Relaxed structures: amorphous Si53B19Y18Zr10 oxide

A learned potential made each cell by melting and quenching, and DFT then relaxed it at 0 K.

A cell of the glass, with its volume free (B7O65Si19Y7Zr3), relaxed in r2SCAN+rVV10:
101
Lattice="11.0805 0 0 0 11.0805 0 0 0 11.0805" pbc="T T T"
B 10.601 0.078 0.236
Si 2.334 10.812 0.326
O 0.831 0.277 0.523
Si 9.453 6.346 0.507
O 4.179 7.949 0.487
Si 4.229 1.946 0.603
Si 5.781 8.097 0.626
O 9.642 0.92 0.846
O 1.543 7.929 1.035
Si 1.758 3.836 1.099
O 8.135 5.714 1.229
O 6.1 9.567 1.22
O 3.197 3.047 1.298
O 10.592 6.276 1.632
O 0.514 2.911 1.708
O 6.206 6.997 1.732
O 2.912 10.3 1.725
O 4.888 1.237 1.93
B 7.033 5.959 1.99
O 1.945 5.123 2.099
Si 9.215 0.415 2.381
O 9.732 9.956 2.364
O 7.668 0.529 2.765
Zr 0.871 7.231 2.794
Zr 5.85 10.71 2.807
B 2.973 9.543 2.88
O 6.681 5.15 3.05
B 2.88 5.409 3.121
Si 0.485 2.185 3.223
B 9.381 8.925 3.208
O 10.218 1.278 3.322
O 3.048 6.729 3.258
O 4.217 9.321 3.42
O 1.878 9.018 3.51
O 1.881 1.541 3.555
O 10.277 8.047 3.647
O 8.026 8.878 3.59
Y 3.866 2.34 3.767
O 3.299 4.455 3.97
O 8.554 3.574 4.054
O 0.182 3.441 4.224
Si 7.029 4.097 4.205
O 6.051 2.843 4.318
O 4.788 0.514 4.547
Si 9.869 3.793 4.965
O 1.178 6.578 4.974
Y 3.162 7.967 5.121
Si 7.524 8.74 5.129
O 6.235 9.747 5.143
O 9.903 5.367 5.244
O 7.071 7.243 5.421
O 6.759 4.708 5.764
Si 4.988 10.637 5.842
O 4.607 6.326 5.915
Si 0.006 6.137 6.03
O 8.728 9.332 6.048
O 3.964 2.864 6.081
Y 2.852 4.692 6.209
O 9.857 2.925 6.33
Si 6.187 6.182 6.274
O 3.683 9.824 6.325
O 7.877 1.584 6.492
Zr 5.877 2.475 6.533
O 0.286 9.519 6.635
B 9.177 1.838 6.783
O 10.221 7.205 6.886
O 5.59 0.484 7.024
Si 9.999 8.805 6.961
O 0.74 5.121 7.08
O 2.38 7.526 7.315
O 9.81 0.909 7.604
O 6.513 6.405 7.858
O 6.622 9.05 7.889
Y 1.931 9.758 7.928
Y 7.664 10.891 8.021
O 3.377 5.232 8.214
O 6.207 3.085 8.349
O 0.972 0.481 8.45
Si 3.326 6.803 8.423
B 10.936 1.213 8.497
O 9.303 9.105 8.452
O 4.515 7.834 8.672
Si 6.137 7.783 8.689
Y 0.674 5.732 9.238
O 10.671 2.192 9.383
O 0.313 7.989 9.387
O 6.992 0.905 9.639
Si 6.641 2.47 9.826
O 2.539 6.886 9.9
Si 10.065 8.718 9.876
O 9.883 5.381 10.346
O 6.503 7.769 10.278
O 2.479 9.566 10.315
O 7.843 3.236 10.542
O 10.168 10.212 10.481
O 1.269 4.227 10.73
O 5.281 2.661 10.753
O 3.295 0.903 10.865
Y 9.869 3.19 10.99
O 9.234 7.848 10.967
Si 2.682 8.053 11.032

A cell of the glass, with its volume free (B6O64Si19Y6Zr4), relaxed in r2SCAN+rVV10:
99
Lattice="10.8873 0 0 0 10.8873 0 0 0 10.8873" pbc="T T T"
O 2.507 1.918 0.177
O 2.806 7.895 0.308
Si 3.988 8.912 0.355
Si 2.357 0.378 0.619
O 6.931 0.917 0.58
O 0.457 4.261 0.611
Y 8.594 9.925 0.628
O 7.934 3.899 0.67
Y 1.451 6.254 0.811
O 3.698 10.455 0.83
O 10.244 0.715 1.063
O 5.713 6.007 1.117
O 7.627 8.083 1.128
O 4.243 3.798 1.197
Zr 0.443 2.713 1.572
O 5.058 8.504 1.576
Si 6.304 7.438 1.682
B 0.182 10.846 1.827
Si 4.538 5.19 1.941
O 1.465 0.481 2.025
Si 6.745 1.115 2.157
Si 8.201 3.688 2.231
O 10.653 9.638 2.31
O 3.376 6.165 2.436
O 0.418 7.118 2.543
O 8.064 0.231 2.615
O 9.616 3.053 2.56
O 6.997 2.644 2.725
O 5.348 0.741 2.802
O 1.845 3.197 2.941
O 7.915 5.054 3.056
O 6.286 7.084 3.334
Si 0.606 8.505 3.257
O 5.293 4.7 3.389
O 2.091 8.988 3.614
Y 4.692 2.468 3.796
Si 6.626 5.573 3.864
Y 3.925 7.949 3.919
O 8.404 9.265 4.174
Si 8.55 10.875 4.157
Si 1.856 3.124 4.544
O 10.022 0.513 4.578
O 10.809 8.674 4.811
O 7.499 0.838 5.003
O 2.955 2.02 4.965
O 2.457 4.533 5.087
O 0.451 2.7 5.187
O 8.991 6.862 5.235
Si 9.25 8.452 5.294
O 6.709 5.265 5.434
B 9.875 5.794 5.354
O 0.312 5.992 5.364
O 5.553 8.498 5.428
O 9.3 4.563 5.519
O 2.675 7.108 5.688
O 3.697 9.94 5.669
Si 10.848 1.273 5.785
O 5.291 1.815 5.864
Si 1.814 5.761 5.927
B 4.819 9.33 6.138
O 1.196 0.39 6.323
Si 6.832 1.575 6.261
Si 7.887 4.544 6.314
Y 1.67 9.101 6.358
O 7.447 3.03 6.6
O 8.807 9.178 6.656
Y 3.418 1.075 6.993
O 9.853 1.653 7.003
O 7.017 0.606 7.534
O 1.703 5.296 7.47
O 5.177 9.596 7.525
O 8.151 5.34 7.668
O 0.361 8.212 7.774
Zr 7.291 9.242 7.956
O 2.791 2.876 8.151
O 6.521 7.399 8.232
O 2.966 9.986 8.22
Si 10.136 2.113 8.543
Si 1.729 4.077 8.527
O 0.229 3.421 8.618
B 4.18 9.551 8.576
Si 7.706 6.448 8.748
O 8.841 7.648 8.919
O 4.835 1.502 9.11
Si 10.474 8 9.147
O 0.102 0.893 9.206
O 8.71 2.268 9.267
Zr 6.865 1.427 9.481
O 7.542 10.248 9.625
O 4.697 9.114 9.764
O 10.237 9.563 9.822
B 0.292 10.603 9.824
O 2.542 4.6 9.863
O 6.166 3.514 10.006
Zr 3.939 3.079 10.111
O 7.419 5.6 10.065
O 0.134 6.995 10.213
B 7.142 4.355 10.54
O 1.425 10.373 10.532

A cell of the glass, with its volume free (B7O65Si19Y7Zr3), relaxed in r2SCAN+rVV10:
101
Lattice="11.1696 0 0 0 11.1696 0 0 0 11.1696" pbc="T T T"
O 10.544 7.465 0.083
O 8.228 7.824 0.176
Si 7.713 6.307 0.291
O 2.337 2.04 0.442
Y 6.196 3.845 0.904
O 5.594 9.865 0.86
O 1.342 6.086 1.199
O 0.026 2.638 1.35
O 8.925 3.144 1.275
O 7.011 1.814 1.632
B 10.234 3.533 1.569
B 8.378 2.023 1.817
Si 1.543 2.296 1.835
O 7.85 5.666 1.807
Zr 2.255 7.73 1.88
O 10.379 4.797 2.056
O 4.645 4.392 2.171
O 0.608 8.658 2.446
Si 5.432 9.27 2.353
O 2.077 3.658 2.548
O 3.901 8.8 2.667
O 1.619 1.077 2.848
O 8.92 1.287 2.813
Si 9.167 5.582 2.791
O 6.265 7.978 2.921
Si 3.306 4.548 3.01
O 9.563 7.113 3.127
O 3.011 6.16 3.218
O 6.111 10.473 3.266
Si 10.639 8.299 3.518
Zr 7.062 1.02 3.614
O 9.522 9.554 3.617
O 6.114 2.69 4.077
O 8.759 4.7 4.066
Y 4.619 7.054 4.449
O 3.761 3.979 4.547
Y 7.489 8.912 4.546
B 9.577 10.649 4.546
O 5.951 5.41 4.737
Y 1.687 0.387 4.845
Si 5.413 3.915 4.842
O 0.164 8 4.9
O 8.275 11.067 4.867
O 3.763 11.006 5.122
O 10.71 10.909 5.177
O 5.502 8.892 5.493
O 10.308 3.103 5.564
Si 9.151 4.267 5.581
O 1.694 2.321 5.895
O 3.038 8.528 5.854
Si 4.194 9.751 5.968
O 7.838 3.506 6.154
O 8.689 8.618 6.335
O 5.297 3.397 6.444
O 9.658 5.525 6.414
O 3.474 6.077 6.396
Si 0.317 2.801 6.626
Y 3.027 3.938 6.845
Y 11.004 8.877 6.766
Si 2.762 7.384 7.03
O 1.385 10.613 7.052
Si 6.731 3.389 7.32
O 0.819 4.192 7.344
O 1.228 7.268 7.443
O 4.368 10.079 7.565
O 11.113 1.658 7.709
Si 8.254 8.154 7.846
O 6.888 1.92 8.026
O 6.886 7.374 7.97
Si 0.641 0.279 8.206
Zr 10.648 5.602 8.213
O 6.693 4.588 8.34
O 3.801 7.85 8.285
O 9.682 7.47 8.353
B 4.41 9.102 8.5
O 10.58 10.402 8.566
O 8.117 9.549 8.727
O 9.493 4.011 8.826
O 3.825 4.627 8.787
Y 5.461 6.185 9.005
O 3.202 2.395 9.133
Si 7.398 1.554 9.524
Si 9.241 10.391 9.508
O 1.466 0.526 9.566
B 3.987 3.502 9.561
O 8.804 0.763 9.664
O 0.737 5.848 9.749
O 5.088 9.265 9.662
B 8.549 4.096 9.781
O 6.328 0.544 10.212
O 7.697 3.031 10.217
Si 2.715 1.277 10.258
O 8.548 5.276 10.52
O 3.819 0.161 10.63
O 4.849 3.373 10.56
Si 5.24 10.584 10.627
O 9.63 9.662 10.895
Si 0.865 6.82 10.999
O 6.169 6.064 11.082
O 2.001 8.031 11.068
B 9.514 8.314 11.153

A cell of the glass, with its volume free (B7O62Si18Y5Zr4), relaxed in r2SCAN+rVV10:
96
Lattice="11.0258 0 0 0 11.0258 0 0 0 11.0258" pbc="T T T"
Si 3.753 5.824 0.332
O 8.048 3.566 0.59
O 9.312 1.375 0.68
Zr 10.722 10.813 0.712
O 4.762 4.632 0.812
O 2.188 5.546 0.798
Zr 5.217 10.943 0.814
O 3.527 1.415 0.867
O 4.264 7.235 0.852
Zr 6.821 4.952 1.183
O 6.169 9.088 1.178
O 1.154 2.502 1.262
O 10.739 5.272 1.443
Si 2.211 1.359 1.84
Si 4.841 8.453 1.831
O 1.33 11.012 1.765
O 6.475 0.93 1.906
O 3.904 9.761 1.917
Si 1.13 5.844 2.014
O 1.159 7.441 2.246
O 8.213 5.883 2.336
O 9.443 10.735 2.489
Si 9.629 5.075 2.624
O 10.064 8.454 2.616
Y 8.193 1.697 2.708
O 6.777 3.648 2.868
B 0.377 8.305 2.94
B 9.22 9.509 3.004
O 9.553 3.557 3.208
O 1.564 4.998 3.31
O 5.082 7.68 3.264
O 2.512 1.774 3.368
O 4.446 3.472 3.88
O 10.226 5.919 3.87
O 8.266 9.239 3.945
O 0.903 9.041 3.961
Si 5.926 3.978 4.182
Si 3.211 2.656 4.52
O 6.004 5.612 4.463
O 3.382 5.989 4.488
Si 4.766 6.737 4.53
B 2.215 5.212 4.585
Y 8.549 6.999 4.639
O 8.032 1.072 5.159
O 2.275 3.837 5.158
Y 10.79 4.001 5.159
O 0.129 1.949 5.516
O 6.525 3.268 5.497
Si 0.405 9.155 5.487
O 1.226 5.863 5.561
O 3.741 1.671 5.665
O 10.067 8.334 5.747
O 4.933 7.544 5.922
Y 8.536 10.03 5.922
O 10.845 10.665 5.875
B 0.578 0.863 6.102
O 9.065 5.366 6.077
Si 7.543 2.222 6.179
O 7.466 8.113 6.33
O 1.711 8.83 6.364
O 8.793 3.159 6.707
O 1.66 0.721 6.927
B 1.241 5.734 6.901
Si 3.243 1.122 7.114
B 8.706 4.532 7.055
Si 6.081 7.701 7.063
O 4.054 10.766 7.38
O 6.804 1.537 7.476
O 0.645 4.736 7.606
O 6.153 6.274 7.844
O 1.884 6.643 7.768
Si 1.87 8.304 7.863
O 5.763 8.921 8.06
O 3.559 2.164 8.269
O 8.343 4.921 8.313
O 3.228 8.621 8.603
Si 4.433 9.727 8.559
O 0.574 8.768 8.71
O 6.11 3.757 8.878
Si 6.856 5.253 8.876
Si 6.74 2.198 8.981
O 8.311 2.193 9.371
Zr 1.425 5.334 9.501
O 3.461 5.529 9.768
B 0.147 8.231 9.925
O 1.85 3.371 9.96
O 4.635 10.318 9.993
O 5.85 1.583 10.148
O 0.383 6.891 10.128
Y 4.054 2.893 10.162
O 0.502 0.953 10.273
O 10.426 3.385 10.399
O 6.892 5.79 10.383
Si 0.737 2.481 10.711
Si 9.023 2.634 10.737
O 10.581 9.068 10.81

A cell of the glass, with its volume free (B7O65Si19Y7Zr3), relaxed in r2SCAN+rVV10:
101
Lattice="10.8591 0 0 0 10.8591 0 0 0 10.8591" pbc="T T T"
O 6.068 7.2 0.104
Y 1.764 9.482 0.268
O 3.604 0.14 0.462
O 1.01 2.193 0.515
O 3.524 7.987 0.514
Si 7.522 1.146 0.586
Si 5.108 8.368 0.608
O 9.002 8.051 0.656
O 3.48 3.038 0.803
O 8.163 10.534 0.765
O 8.724 2.298 0.942
O 10.302 5.665 0.907
Si 9.476 9.601 0.91
Si 8.874 6.498 1.02
Si 2.785 6.479 1.112
O 5.349 4.627 1.18
O 1.306 7.27 1.224
O 6.177 1.22 1.447
O 1.649 5.117 1.774
B 0.569 6.078 1.784
O 5.471 8.857 2.11
O 1.772 10.376 2.346
Y 1.873 2.971 2.407
O 3.826 6.416 2.396
Y 4.683 0.125 2.495
Si 8.786 2.897 2.486
O 7.731 4.112 2.507
O 8.183 6.481 2.482
O 10.011 9.72 2.465
Si 4.926 5.253 2.597
O 10.302 3.353 2.838
O 0.003 6.298 3.125
B 7.59 5.356 3.207
Si 0.523 10.065 3.309
O 8.357 1.641 3.401
O 6.189 5.849 3.425
O 4.155 4.125 3.475
O 3.518 1.665 3.557
Y 6.531 8.293 3.996
O 6.465 10.603 3.954
O 0.835 8.677 4.154
Si 7.141 1.158 4.347
O 5.997 2.313 4.25
Si 4.475 2.757 4.258
Si 10.807 7.365 4.334
O 0.202 0.364 4.416
O 8.242 5.173 4.528
O 1.584 3.455 4.717
O 9.25 7.796 4.716
Y 10.455 4.426 4.832
O 4.804 8.437 5.162
O 0.371 6.409 5.587
O 7.767 1.264 5.828
O 3.983 3.066 5.789
B 7.741 4.848 5.8
O 8.244 9.653 6.026
Si 2.357 3.072 6.078
O 6.492 4.86 6.199
Si 8.774 8.148 6.248
O 7.292 7.416 6.323
Zr 0.242 0.753 6.36
O 10.371 2.832 6.501
O 8.866 4.554 6.6
O 2.714 7.282 6.565
Si 4.093 8.12 6.565
O 1.992 1.671 6.744
Si 8.097 0.132 6.938
O 1.173 9.878 6.911
O 2.321 4.286 7.195
B 9.471 3.498 7.348
O 5.155 7.123 7.414
B 6.525 7.062 7.428
O 9.841 7.893 7.382
Zr 0.927 7.261 7.494
O 3.772 9.485 7.453
O 9.534 0.421 7.571
Y 4.961 4.256 7.571
O 6.011 2.479 7.752
O 6.845 10.819 7.939
Si 2.289 9.786 8.088
B 1.452 4.374 8.298
O 0.776 5.536 8.502
O 7.178 6.694 8.561
Si 6.219 1.26 8.714
O 9.32 3.369 8.652
O 1.797 8.452 8.943
O 1.229 3.311 9.108
O 2.18 0.11 9.186
O 4.778 0.853 9.43
O 3.855 3.422 9.357
O 5.643 4.914 9.667
O 7.253 1.549 9.917
Si 6.708 6.083 9.998
Zr 2.577 1.991 10.094
O 5.338 9.623 10.43
B 4.597 10.76 10.392
Y 10.303 3.58 10.497
O 3.277 5.566 10.706
O 8.075 5.622 10.744
Si 4.314 4.275 10.752
O 10.631 9.974 10.762

A cell of the glass, with its volume free (B6O64Si19Y6Zr4), relaxed in r2SCAN+rVV10:
99
Lattice="10.8348 0 0 0 10.8348 0 0 0 10.8348" pbc="T T T"
O 9.117 4.158 0.032
Si 5.041 7.839 0.305
O 6.555 3.783 0.613
O 2.038 9.334 0.674
O 2.864 5.466 0.84
O 8.395 1.89 0.932
O 9.03 6.548 0.895
O 6.7 10.666 1.036
O 5.35 6.446 1.105
O 4.571 8.957 1.364
O 2.325 2.282 1.538
Y 1.05 4.367 1.525
Si 7.514 0.936 1.882
Si 3.089 9.274 1.922
B 9.656 6.474 2.105
Si 6.281 3.589 2.242
O 0.188 6.519 2.252
O 6.385 1.942 2.558
O 4.84 4.13 2.611
O 3.274 10.76 2.636
Zr 3.908 5.942 2.671
Si 2.285 1.232 2.81
O 7.542 4.414 2.818
O 2.69 7.934 2.808
O 8.605 0.249 2.85
O 0.789 0.549 2.875
O 0.063 3.25 3.065
B 8.921 9.768 3.054
O 10.255 9.389 3.156
O 8.985 6.255 3.31
O 7.939 8.855 3.286
O 2.244 5.09 3.519
B 0.498 10.206 3.526
B 8.182 5.233 3.708
O 2.896 2.028 4.09
O 4.937 6.532 4.249
Y 0.91 7.285 4.259
O 1.264 9.727 4.535
Si 10.464 3.082 4.585
O 6.103 10.281 4.634
Y 4.988 1.213 4.722
Si 7.187 9.117 4.737
O 8.983 2.498 4.776
O 6.334 2.813 5.032
O 8.098 4.921 5.036
Zr 2.156 3.945 5.291
O 0.024 4.51 5.338
B 5.804 6.683 5.269
O 6.661 7.725 5.347
O 0.729 2.12 5.396
Si 7.762 3.352 5.422
O 8.42 9.546 5.707
O 4.058 3.784 5.917
O 2.147 6.132 5.885
O 3.504 10.735 6.02
O 10.349 7.63 6.095
Zr 1.42 0.381 6.262
O 5.882 5.75 6.285
Si 9.629 8.997 6.631
O 10.681 10.242 6.69
O 3.671 8.026 6.813
Si 4.875 4.701 6.945
O 7.905 3.227 7.025
Si 3.741 9.604 7.187
Si 2.808 6.702 7.273
O 1.838 3.903 7.377
Y 10.632 5.556 7.453
O 6.034 1.281 7.559
O 3.909 5.623 7.913
Si 6.783 2.682 8.021
O 2.349 9.815 8.011
O 5.11 9.934 7.965
O 1.406 1.397 8.066
O 5.627 3.854 8.135
O 9.055 8.954 8.159
B 6.011 0.077 8.266
O 1.621 6.785 8.34
O 10.406 3.572 8.389
Si 1.03 2.964 8.455
O 9.155 6.134 8.968
O 6.899 10.726 9.264
O 7.481 2.527 9.427
Si 9.746 9.487 9.522
O 10.383 0.159 9.563
Zr 1.464 10.489 9.69
O 0.276 8.659 9.801
O 1.592 3.009 10.053
O 3.933 7.384 10.051
Y 4.634 5.059 10.259
O 2.993 0.712 10.39
Si 9.561 5.67 10.421
O 6.34 8.416 10.407
O 4.183 3.06 10.538
O 0.338 5.549 10.582
Y 1.741 7.204 10.561
Si 7.129 9.796 10.574
O 8.682 9.415 10.733
Si 2.87 2.245 10.78
Si 7.935 3.109 10.83
